Relaxed structures from a DFT study of the aqueous oxidation of the Ge-Si bond of GeH2(SiH3)-SiH3 (a cluster model of SiGe) by peracetic acid with HF; 3 further explicit waters, its parts already together, one-step oxidation

They can include metastable forms and fragments. Learned potentials proposed many of the starting structures.

The reactants' complex (2 C, 1 F, 1 Ge, 19 H, 6 O and 2 Si atoms, singlet), relaxed in B3LYP-D4 in a continuum of water:
31
pbc="F F F"
Si -0.827 0.738 -2.107
Ge -1.865 0.119 -0.045
Si -3.387 1.8 0.713
O 2.569 -0.342 2.07
O 1.67 0.747 2.294
C 1.498 1.529 1.208
C 0.638 2.708 1.539
O 2.001 1.302 0.125
F 1.076 -2.369 1.967
O 1.394 -2.99 -0.29
O 2.829 -1.001 -1.183
O -0.861 -3.263 -1.647
H -0.283 2.117 -2.022
H 0.273 -0.193 -2.466
H -1.843 0.705 -3.193
H -2.652 -1.198 -0.254
H -0.806 -0.157 1.039
H -3.938 1.456 2.051
H -4.518 1.929 -0.243
H -2.701 3.114 0.808
H 2.588 -0.766 -2.092
H 0.06 2.548 2.457
H -0.031 2.906 0.691
H 1.297 3.581 1.675
H 1.939 -1.142 2.061
H 1.931 -2.228 -0.69
H 0.528 -3.056 -0.796
H 2.579 -0.214 -0.646
H 1.205 -2.717 0.778
H -1.59 -2.754 -1.253
H -0.776 -2.91 -2.548

The products' complex (2 C, 1 F, 1 Ge, 19 H, 6 O and 2 Si atoms, singlet), relaxed in B3LYP-D4 in a continuum of water:
31
pbc="F F F"
Si -1.544 2.233 -1.55
Ge -1.972 0.238 -0.292
Si -1.472 -1.832 -2.641
O -1.085 -1.137 -1.185
O 1.243 1.828 0.345
C 1.087 1.757 1.649
C 0.673 3.054 2.28
O 1.242 0.719 2.294
F 3.329 -2.072 0.117
O 1.773 -1.904 1.897
O 1.621 -0.284 -1.083
O -0.389 -3.008 0.774
H -1.459 3.393 -0.631
H -0.278 2.07 -2.302
H -2.658 2.449 -2.509
H -1.357 0.165 1.11
H -3.446 -0.211 -0.277
H -1.729 -0.774 -3.652
H -0.321 -2.666 -3.056
H -2.687 -2.673 -2.505
H 2.653 -2.019 0.943
H 1.265 3.886 1.872
H 0.774 3.003 3.371
H -0.382 3.239 2.02
H 1.441 0.935 -0.109
H 1.574 -0.937 1.985
H 0.936 -2.32 1.545
H 2.25 -0.956 -0.746
H 0.741 -0.716 -1.101
H -1.164 -3.102 1.349
H -0.658 -2.356 0.088
